Relaxed structures: F-43m ScPdSb(110) on I41/amd HfSiO4(101)

2 cells of ScPdSb(110) on 2 of HfSiO4(101), with [001] along [010]; the film is strained by +3.6% and −1.0% in the plane and −1.2% along its normal. The learned potential PET-MAD placed the film on the substrate, for up to three pairs of terminations. DFT then relaxed up to 6 Å on each side of the interface, with the rest of the substrate held and the rest of the film rigid, and the same atoms of each slab alone.

The interface (20 Hf, 80 O, 20 Pd, 20 Sb, 20 Sc and 20 Si atoms), relaxed in r2SCAN+rVV10:
180
Lattice="-3.8999 5.2712 0 -7.1246 -5.2712 0 0 0 56" pbc="T T F"
O -7.156 -3.673 6.557
O -9.506 -0.499 6.556
O -3.993 -0.499 6.556
O -5.543 1.598 6.557
Hf -8.136 -1.942 6.727
Hf -2.623 -1.941 6.727
O -8.148 2.126 7.016
O -2.636 2.126 7.016
Si -10.746 0.205 7.297
Si -5.234 0.205 7.297
O -6.575 -0.786 7.374
O -1.063 -0.786 7.374
Si -4.17 -3.084 8.594
Si -2.558 2.187 8.594
O -8.348 -2.097 8.74
O -2.836 -2.097 8.74
O -6.721 -4.971 8.976
O -5.108 0.3 8.976
O -5.437 -2.504 9.404
O -7.887 0.805 9.404
O -2.375 0.805 9.404
O -3.824 2.768 9.404
Hf -6.819 -0.966 9.692
Hf -1.307 -0.966 9.692
Hf -5.735 -4.242 10.765
Hf -4.123 1.03 10.765
O -7.164 -2.734 11.114
O -8.611 -0.78 11.115
O -3.099 -0.78 11.115
O -5.552 2.537 11.114
O -5.858 -0.256 11.378
O -0.346 -0.256 11.378
O -4.267 -3.157 11.868
Si -8.475 -2.192 11.888
Si -2.963 -2.192 11.888
O -2.654 2.115 11.868
O -6.027 -4.459 13.01
Si -5.719 -0.153 12.991
Si -0.207 -0.153 12.991
O -4.415 0.812 13.01
O -8.336 -2.089 13.501
O -2.823 -2.089 13.501
O -5.58 -1.559 13.787
O -7.023 0.392 13.787
O -1.51 0.392 13.787
O -3.967 3.712 13.787
Hf -4.575 -3.385 14.094
Hf -2.963 1.886 14.094
Hf -7.331 -1.346 15.197
Hf -1.819 -1.346 15.197
O -6.327 -3.171 15.503
O -8.783 0.149 15.503
O -3.271 0.149 15.503
O -4.714 2.1 15.503
O -3.571 -2.642 15.789
O -1.958 2.629 15.789
Si -6.187 -4.578 16.299
O -5.879 -0.271 16.28
O -0.367 -0.271 16.28
Si -4.575 0.693 16.299
Si -8.944 -2.539 17.402
Si -3.431 -2.539 17.402
O -7.64 -1.574 17.422
O -2.127 -1.574 17.422
O -6.048 -4.475 17.912
O -4.436 0.796 17.912
O -4.735 -1.994 18.199
O -7.192 1.326 18.199
O -1.68 1.326 18.199
O -3.123 3.277 18.199
Hf -6.187 -0.5 18.505
Hf -0.675 -0.5 18.505
Hf -5.044 -3.732 19.608
Hf -3.431 1.54 19.608
O -6.496 -2.237 19.914
O -7.939 -0.286 19.914
O -2.427 -0.286 19.914
O -4.883 3.034 19.914
O -6.795 -5.027 20.201
O -5.183 0.244 20.201
O -3.592 -2.657 20.691
Si -7.8 -1.692 20.711
Si -2.288 -1.692 20.711
O -1.979 2.614 20.691
Si -6.656 -4.925 21.814
O -5.352 -3.96 21.833
Si -5.044 0.347 21.814
O -3.74 1.311 21.833
O -7.687 -1.608 22.345
O -2.151 -1.589 22.319
O -4.919 -1.07 22.577
O -6.353 0.887 22.584
O -0.847 0.902 22.591
O -3.287 4.196 22.583
Hf -3.887 -2.876 22.944
Hf -2.31 2.375 22.94
Hf -1.172 -0.855 24.029
Hf -6.647 -0.849 23.954
O -5.637 -2.66 24.336
O -8.064 0.661 24.331
O -4.02 2.6 24.321
O -2.574 0.702 24.351
O -2.921 -2.09 24.62
O -8.2 -1.987 24.967
O -10.696 0.197 24.969
O -5.2 0.207 25.043
Si -9.401 1.18 25.117
Si -3.895 1.209 25.156
O -5.327 4.206 26.2
Si -2.782 -2.015 26.274
Si -8.223 -2.095 26.605
O -9.353 1.193 26.702
O -3.766 1.358 26.759
O -6.432 1.816 26.898
O -4.038 -1.305 26.968
O -8.225 -3.606 27.216
O -6.975 -1.241 27.241
Hf -10.923 -0.041 27.199
Hf -5.46 0.147 27.246
O -9.583 -1.587 27.359
Sc -2.918 1.881 28.627
Pd -4.1 -1.02 29.297
Sb -8.524 1.4 29.547
Sb -5.175 4.002 29.53
Pd -7.377 -3.974 29.629
Sc -6.829 -1.309 29.558
Sb -4.881 0.12 31.548
Sb -8.522 -2.59 31.639
Sc -6.86 2.702 31.632
Pd -4.077 2.685 31.64
Sc -10.362 0.041 31.689
Pd -7.613 0.028 31.763
Pd -3.926 -1.232 33.81
Sc -3.118 1.368 33.818
Sb -5.064 3.998 33.842
Pd -7.493 -3.901 33.856
Sc -6.651 -1.288 33.856
Sb -8.625 1.397 33.88
Sb -8.458 -2.577 36.049
Sc -10.407 0.058 36.049
Pd -7.649 0.058 36.048
Sb -4.895 0.059 36.049
Sc -6.845 2.694 36.049
Pd -4.087 2.694 36.048
Pd -7.481 -3.895 38.259
Sc -6.676 -1.259 38.259
Pd -3.918 -1.259 38.259
Sb -8.626 1.377 38.259
Sc -3.114 1.376 38.259
Sb -5.064 4.012 38.259
Sb -8.458 -2.577 40.47
Sc -10.407 0.058 40.47
Pd -7.649 0.058 40.469
Sb -4.895 0.059 40.47
Sc -6.845 2.694 40.47
Pd -4.087 2.694 40.469
Pd -7.481 -3.895 42.68
Sc -6.676 -1.259 42.68
Pd -3.918 -1.259 42.68
Sb -8.626 1.377 42.68
Sc -3.114 1.376 42.68
Sb -5.064 4.012 42.68
Sb -8.458 -2.577 44.891
Sc -10.407 0.058 44.891
Pd -7.649 0.058 44.89
Sb -4.895 0.059 44.891
Sc -6.845 2.694 44.891
Pd -4.087 2.694 44.89
Pd -7.478 -3.897 47.074
Sc -6.663 -1.273 47.129
Pd -3.916 -1.261 47.074
Sb -8.63 1.386 47.098
Sc -3.1 1.363 47.129
Sb -5.068 4.021 47.098
Sc -10.373 0.016 49.177
Pd -7.618 0.018 49.178
Sc -6.811 2.651 49.177
Pd -4.056 2.654 49.178
Sb -8.418 -2.627 49.439
Sb -4.855 0.009 49.439

The strained slab of F-43m ScPdSb(110) alone (20 Pd, 20 Sb and 20 Sc atoms), relaxed in r2SCAN+rVV10:
60
Lattice="-3.8999 5.2712 0 -7.1246 -5.2712 0 0 0 33.6" pbc="T T F"
Sb -8.553 1.289 6.749
Sb -4.99 3.925 6.75
Pd -7.445 -3.933 7.033
Sc -6.617 -1.327 6.977
Pd -3.883 -1.298 7.033
Sc -3.055 1.309 6.977
Sc -10.369 0.019 9.033
Sc -6.807 2.654 9.033
Sb -8.446 -2.581 9.079
Pd -7.601 0.002 9.102
Sb -4.883 0.055 9.079
Pd -4.038 2.638 9.102
Pd -7.46 -3.914 11.275
Sc -6.64 -1.297 11.284
Pd -3.898 -1.278 11.275
Sc -3.078 1.339 11.284
Sb -8.604 1.358 11.269
Sb -5.042 3.993 11.269
Sb -8.434 -2.598 13.478
Sc -10.384 0.037 13.478
Pd -7.626 0.037 13.477
Sb -4.872 0.038 13.478
Sc -6.821 2.673 13.478
Pd -4.064 2.673 13.477
Pd -7.457 -3.916 15.688
Sc -6.652 -1.281 15.688
Pd -3.895 -1.281 15.688
Sb -8.603 1.356 15.688
Sc -3.09 1.355 15.688
Sb -5.041 3.991 15.688
Sb -8.434 -2.598 17.899
Sc -10.384 0.037 17.899
Pd -7.626 0.037 17.898
Sb -4.872 0.038 17.899
Sc -6.821 2.673 17.899
Pd -4.064 2.673 17.898
Pd -7.457 -3.916 20.109
Sc -6.652 -1.281 20.109
Pd -3.895 -1.281 20.109
Sb -8.603 1.356 20.109
Sc -3.09 1.355 20.109
Sb -5.041 3.991 20.109
Sb -8.434 -2.598 22.32
Sc -10.384 0.037 22.32
Pd -7.626 0.037 22.319
Sb -4.872 0.038 22.32
Sc -6.821 2.673 22.32
Pd -4.064 2.673 22.319
Pd -7.455 -3.918 24.503
Pd -3.893 -1.282 24.503
Sb -8.607 1.364 24.527
Sb -5.044 4 24.527
Sc -6.639 -1.294 24.558
Sc -3.077 1.342 24.558
Sc -10.349 -0.006 26.606
Pd -7.595 -0.003 26.607
Sc -6.787 2.63 26.606
Pd -4.033 2.632 26.607
Sb -8.394 -2.648 26.868
Sb -4.832 -0.012 26.868
